Relaxed surfaces of MnCo3 (Immm)

Miller indices refer to the conventional cell with roughly a = 2.8 Å, b = 4.0 Å, c = 16.1 Å. A slab's termination, or an adsorbate's site, needn't be the most stable one. Unless it was free, the lattice is the bulk crystal's, which may come from another functional.

A (001) slab (12 Co and 4 Mn atoms, net moment 36.4 μB), relaxed in r2SCAN with the first 8 atoms held:
16
Lattice="2.8393 0 0 0 4.0298 0 0 0 28.4754" pbc="T T F"
Co 1.42 0 11.242
Co 0 2.015 11.242
Co 1.42 2.015 13.24
Mn 0 0 13.267
Co 0 2.015 15.209
Co 1.42 0 15.344
Co 0 0 17.313
Mn 1.42 2.015 17.286
Co 1.42 0 7.158
Co 0 2.015 7.362
Mn 0 0 9.178
Co 1.42 2.015 9.256
Co 1.42 0 19.293
Co 0 2.015 19.34
Co 0 0 21.14
Mn 1.42 2.015 21.447

A (001) slab (12 Co and 4 Mn atoms, net moment 36.6 μB), relaxed in r2SCAN with the first 8 atoms held:
16
Lattice="2.8393 0 0 0 4.0298 0 0 0 28.4198" pbc="T T F"
Mn 0 0 11.187
Co 1.42 2.015 11.214
Co 1.42 0 13.211
Co 0 2.015 13.211
Mn 0 0 15.236
Co 1.42 2.015 15.209
Co 0 2.015 17.178
Co 1.42 0 17.313
Mn 1.42 2.015 7.025
Co 0 0 7.33
Co 1.42 0 9.147
Co 0 2.015 9.2
Co 0 0 19.257
Mn 1.42 2.015 19.308
Co 1.42 0 21.142
Co 0 2.015 21.327

A (114) slab (36 Co and 12 Mn atoms, net moment 110.7 μB), relaxed in r2SCAN:
48
Lattice="4.9295 0 0 0.8059 9.3087 0 0 0 24.4068" pbc="T T F"
Mn 2.48 8.762 7.044
Mn 0.825 4.064 7.059
Co 4.952 1.645 7.243
Co 3.291 4.128 7.225
Co 1.67 6.399 7.218
Co 4.923 8.716 7.214
Co 2.533 1.863 7.325
Co 4.141 6.426 7.318
Co 3.314 0.534 9.161
Co 0.859 0.658 9.201
Mn 4.134 2.934 9.173
Co 1.664 2.965 9.194
Co 4.976 5.24 9.189
Co 2.483 5.261 9.161
Mn 0.848 7.589 9.172
Co 3.294 7.606 9.178
Mn 2.486 1.771 11.2
Co 4.956 1.782 11.201
Co 0.845 4.101 11.207
Co 3.311 4.101 11.198
Co 1.662 6.414 11.19
Mn 4.128 6.43 11.187
Co 2.477 8.698 11.175
Co 4.947 8.811 11.233
Mn 0.849 0.613 13.22
Co 3.314 0.629 13.217
Co 1.666 2.942 13.209
Co 4.131 2.942 13.2
Mn 2.491 5.272 13.207
Co 4.95 5.261 13.206
Co 0.835 7.54 13.173
Co 3.305 7.653 13.232
Co 2.494 1.782 15.245
Co 4.931 1.803 15.218
Mn 0.842 4.109 15.234
Co 3.313 4.078 15.213
Co 4.117 6.385 15.206
Co 1.663 6.509 15.246
Co 2.489 8.746 15.228
Mn 4.935 8.762 15.234
Co 0.836 0.617 17.089
Co 2.444 5.18 17.082
Co 3.307 0.644 17.189
Co 1.685 2.915 17.182
Co 4.954 5.398 17.164
Co 0.86 7.636 17.193
Mn 4.152 2.979 17.348
Mn 3.302 7.59 17.363

A (011) slab (36 Co and 12 Mn atoms, net moment 111.7 μB), relaxed in r2SCAN:
48
Lattice="2.8393 0 0 0 16.6328 0 0 0 26.0091" pbc="T T F"
Co 0 8.507 7.328
Mn 1.42 6.386 7.548
Mn 0 14.695 7.591
Co 0 4.352 8.311
Co 1.42 12.682 8.3
Co 1.42 2.404 8.558
Co 0 10.737 8.555
Co 1.42 8.804 9.14
Co 0 0.485 9.171
Co 0 6.856 9.571
Co 1.42 15.197 9.557
Co 1.42 4.966 10.081
Co 0 13.287 10.09
Mn 0 2.914 10.507
Mn 1.42 11.24 10.51
Co 1.42 0.967 11.045
Co 0 9.29 11.078
Mn 1.42 7.332 11.55
Mn 0 15.641 11.55
Co 0 5.31 12.053
Co 1.42 13.628 12.054
Co 1.42 3.401 12.498
Co 0 11.713 12.505
Co 0 1.464 12.999
Co 1.42 9.782 13.01
Co 0 7.844 13.511
Co 1.42 16.165 13.504
Co 1.42 5.936 13.957
Co 0 14.25 13.955
Mn 0 3.913 14.459
Mn 1.42 12.238 14.459
Co 1.42 1.955 14.931
Co 0 10.279 14.964
Mn 0 0.005 15.499
Mn 1.42 8.332 15.502
Co 0 6.279 15.928
Co 1.42 14.592 15.919
Co 1.42 4.39 16.438
Co 0 12.681 16.453
Co 1.42 10.761 16.838
Co 0 2.441 16.869
Co 1.42 0.509 17.454
Co 0 8.842 17.452
Co 1.42 6.894 17.698
Co 0 15.196 17.709
Mn 1.42 13.184 18.418
Mn 0 4.86 18.461
Co 1.42 2.739 18.681

A (015) slab (30 Co and 10 Mn atoms, net moment 93 μB), relaxed in r2SCAN with the first 14 atoms held:
40
Lattice="2.8393 0 0 1.4196 12.9072 0 0 0 26.4923" pbc="T T F"
Co 2.839 11.009 11.218
Mn 2.839 8.17 11.539
Co 2.839 5.384 11.795
Co 2.839 2.495 12.178
Co 1.42 12.581 12.478
Co 1.42 9.76 12.777
Co 1.42 6.872 13.16
Mn 1.42 4.085 13.417
Co 1.42 1.247 13.737
Mn 2.839 11.316 14.058
Co 2.839 8.529 14.314
Co 2.839 5.641 14.697
Co 2.839 2.819 14.997
Co 1.42 12.905 15.296
Co 1.42 8.856 7.201
Co 1.42 6.267 7.556
Co 1.42 3.483 7.803
Co 1.42 0.621 8.225
Mn 2.839 10.684 8.256
Co 2.839 7.831 8.72
Mn 2.839 5.016 9.026
Co 2.839 2.246 9.232
Co 1.42 12.255 9.626
Co 1.42 9.466 9.948
Co 1.42 6.601 10.302
Co 1.42 3.72 10.663
Mn 1.42 0.933 10.911
Co 1.42 10.029 15.655
Mn 1.42 7.242 15.949
Co 1.42 4.394 16.227
Mn 1.42 1.543 16.616
Co 2.839 11.646 16.835
Co 2.839 8.853 17.237
Co 2.839 5.937 17.532
Co 2.839 3.215 17.822
Co 2.839 0.202 18.161
Co 1.42 7.523 18.558
Mn 1.42 10.404 18.558
Co 1.42 1.942 19.147
Mn 1.42 4.743 19.201

A (112) slab (60 Co and 20 Mn atoms, net moment 185.4 μB), relaxed in r2SCAN:
80
Lattice="4.9295 0 0 -1.6589 16.7917 0 0 0 25.4703" pbc="T T F"
Co 0.912 11.794 7.296
Co 3.379 11.982 7.356
Mn 2.504 9.655 7.614
Mn 3.379 1.388 7.723
Co 0.891 1.279 7.845
Co 0.017 9.661 7.783
Co 1.677 7.42 8.324
Co 0.879 15.886 8.318
Co 4.147 7.466 8.408
Co 3.313 15.894 8.437
Mn 0.827 5.111 8.706
Mn -0.013 13.624 8.732
Co 2.456 13.631 8.765
Co 3.293 5.197 8.861
Co 0.007 2.837 9.394
Co 2.471 3.013 9.424
Co -0.783 11.249 9.376
Co 1.683 11.369 9.402
Mn 0.867 9.043 9.947
Co 3.318 9.062 9.945
Mn 1.684 0.667 9.971
Co 4.132 0.67 9.982
Co 0.047 6.767 10.506
Co 2.487 6.776 10.475
Co -0.797 15.186 10.53
Co 1.643 15.195 10.496
Mn 4.11 4.534 11.047
Co 1.64 4.558 11.047
Mn 3.286 12.941 11.03
Co 0.826 12.95 11.021
Co 3.292 2.215 11.627
Co 2.491 10.606 11.602
Co 0.027 10.73 11.636
Co 0.83 2.346 11.661
Mn 0.032 0.015 12.203
Mn -0.786 8.397 12.174
Co 1.68 8.384 12.176
Co 0.839 16.785 12.201
Co 0.841 6.15 12.735
Co 3.306 6.15 12.735
Co 0.012 14.546 12.735
Co 2.477 14.546 12.735
Co 0.003 3.916 13.294
Mn 2.469 3.903 13.296
Co -0.815 12.307 13.27
Mn 1.65 12.285 13.267
Co 1.655 1.571 13.834
Co 0.852 9.954 13.809
Co 3.32 10.085 13.843
Co 4.121 1.694 13.869
Co 0.042 7.742 14.423
Mn 2.502 7.766 14.423
Co -0.803 16.142 14.449
Mn 1.667 16.151 14.44
Co 0.82 13.906 14.941
Co 1.635 5.533 14.964
Co 4.125 5.524 14.995
Co 3.31 13.896 14.975
Co 3.293 3.238 15.525
Mn 0.815 3.257 15.523
Mn -0.002 11.633 15.499
Co 2.48 11.63 15.488
Co -0.789 9.288 16.046
Co 0 0.932 16.068
Co 2.466 1.051 16.095
Co 1.676 9.463 16.076
Co 3.319 7.103 16.609
Mn 0.037 15.468 16.739
Co 2.497 15.461 16.705
Mn 0.855 7.189 16.764
Co 1.64 13.197 17.033
Co 2.465 4.834 17.062
Co 0.005 4.88 17.146
Co -0.856 13.206 17.153
Co 0.791 11.021 17.626
Co 1.665 2.639 17.687
Mn 3.233 10.912 17.748
Mn 4.108 2.646 17.857
Co 3.233 0.318 18.115
Co 0.771 0.506 18.174

A (100) slab (48 Co and 16 Mn atoms, net moment 149.8 μB), relaxed in r2SCAN:
64
Lattice="4.0298 0 0 0 16.1373 0 0 0 24.2174" pbc="T T F"
Mn 2.015 6.075 6.963
Mn 2.015 10.063 6.963
Co 0 0 7.227
Co 2.015 2.01 7.211
Co 2.015 14.127 7.211
Co 0 4.055 7.276
Co 0 8.069 7.339
Co 0 12.082 7.276
Co 2.015 0 8.444
Co 2.015 3.948 8.475
Co 0 6.041 8.499
Co 2.015 8.069 8.512
Co 0 10.097 8.499
Co 2.015 12.189 8.475
Mn 0 2 8.565
Mn 0 14.137 8.565
Co 0 0 10.004
Co 2.015 2.004 9.993
Co 0 4.103 10.005
Mn 2.015 6.047 9.956
Co 0 8.069 10.019
Mn 2.015 10.091 9.956
Co 0 12.034 10.005
Co 2.015 14.134 9.993
Co 2.015 0 11.382
Mn 0 2.022 11.399
Co 2.015 3.966 11.39
Co 0 6.07 11.391
Co 2.015 8.069 11.393
Co 0 10.067 11.391
Co 2.015 12.172 11.39
Mn 0 14.115 11.399
Co 0 0 12.825
Co 2.015 1.999 12.826
Co 0 4.103 12.828
Mn 2.015 6.047 12.818
Co 0 8.069 12.835
Mn 2.015 10.091 12.818
Co 0 12.034 12.828
Co 2.015 14.139 12.826
Co 2.015 0 14.198
Co 2.015 3.965 14.212
Co 0 6.065 14.225
Co 2.015 8.069 14.213
Co 0 10.072 14.225
Co 2.015 12.172 14.212
Mn 0 2.022 14.262
Mn 0 14.115 14.262
Co 0 0 15.706
Co 2.015 2.028 15.718
Co 0 4.12 15.743
Mn 2.015 6.069 15.652
Mn 2.015 10.068 15.652
Co 0 12.017 15.743
Co 2.015 14.109 15.718
Co 0 8.069 15.773
Co 2.015 0 16.878
Co 2.015 4.013 16.941
Co 2.015 12.124 16.941
Co 0 6.059 17.007
Co 2.015 8.069 16.99
Co 0 10.079 17.007
Mn 0 1.994 17.255
Mn 0 14.143 17.255

A (017) slab (72 Co and 24 Mn atoms, net moment 223.2 μB), relaxed in r2SCAN:
96
Lattice="2.8393 0 0 0 32.498 0 0 0 26.2862" pbc="T T F"
Co 1.42 28.438 7.435
Co 0 0.257 7.501
Co 1.42 16.406 7.498
Mn 0 9.496 7.848
Mn 1.42 25.668 7.827
Co 1.42 5.007 7.892
Co 0 21.207 7.904
Co 0 30.298 8.147
Mn 1.42 2.231 8.247
Co 1.42 13.839 8.223
Mn 0 18.409 8.231
Co 0 6.876 8.6
Co 1.42 23.07 8.627
Co 1.42 11.328 8.852
Co 0 27.385 8.931
Co 0 15.674 9.155
Co 1.42 31.997 9.184
Co 0 3.95 9.408
Co 1.42 20.141 9.406
Co 1.42 8.533 9.691
Co 0 24.711 9.728
Mn 0 13.001 9.946
Mn 1.42 29.233 9.87
Co 0 1.277 10.113
Co 1.42 17.477 10.097
Mn 1.42 5.79 10.325
Mn 0 21.976 10.35
Co 0 10.327 10.57
Co 1.42 26.491 10.655
Co 1.42 14.737 10.922
Co 0 30.99 10.905
Co 1.42 3 11.136
Co 0 19.201 11.134
Co 0 7.526 11.399
Co 1.42 23.711 11.437
Co 1.42 11.964 11.734
Co 0 28.195 11.711
Mn 1.42 0.251 11.881
Mn 0 16.485 11.864
Co 0 4.777 12.105
Co 1.42 20.963 12.131
Mn 1.42 9.266 12.385
Mn 0 25.456 12.431
Co 0 13.762 12.615
Co 1.42 30.008 12.597
Co 0 2.005 12.868
Co 1.42 18.23 12.863
Co 1.42 6.521 13.126
Co 0 22.702 13.16
Co 0 10.993 13.423
Co 1.42 27.218 13.418
Co 1.42 15.461 13.671
Co 0 31.713 13.689
Mn 1.42 3.766 13.855
Mn 0 19.956 13.901
Co 0 8.26 14.155
Co 1.42 24.446 14.181
Mn 1.42 12.738 14.422
Mn 0 28.972 14.405
Co 1.42 1.028 14.575
Co 0 17.259 14.553
Co 0 5.511 14.849
Co 1.42 21.697 14.888
Co 0 26.223 15.15
Co 1.42 10.021 15.152
Co 0 14.486 15.364
Co 1.42 30.731 15.381
Co 0 2.732 15.631
Co 1.42 18.896 15.716
Mn 1.42 7.247 15.936
Mn 0 23.432 15.961
Co 0 11.746 16.189
Co 1.42 27.946 16.173
Mn 1.42 16.222 16.34
Mn 0 32.488 16.416
Co 1.42 4.512 16.558
Co 0 20.69 16.596
Co 0 9.082 16.88
Co 1.42 25.272 16.878
Co 1.42 13.549 17.131
Co 0 29.724 17.102
Co 1.42 1.838 17.355
Co 0 17.895 17.434
Co 0 6.153 17.659
Co 1.42 22.347 17.686
Mn 0 26.991 18.04
Mn 1.42 10.814 18.055
Co 0 15.384 18.063
Co 1.42 31.423 18.139
Co 1.42 8.016 18.382
Mn 1.42 19.727 18.438
Co 0 24.215 18.394
Mn 0 3.555 18.459
Co 0 12.817 18.788
Co 1.42 28.966 18.785
Co 0 0.784 18.851
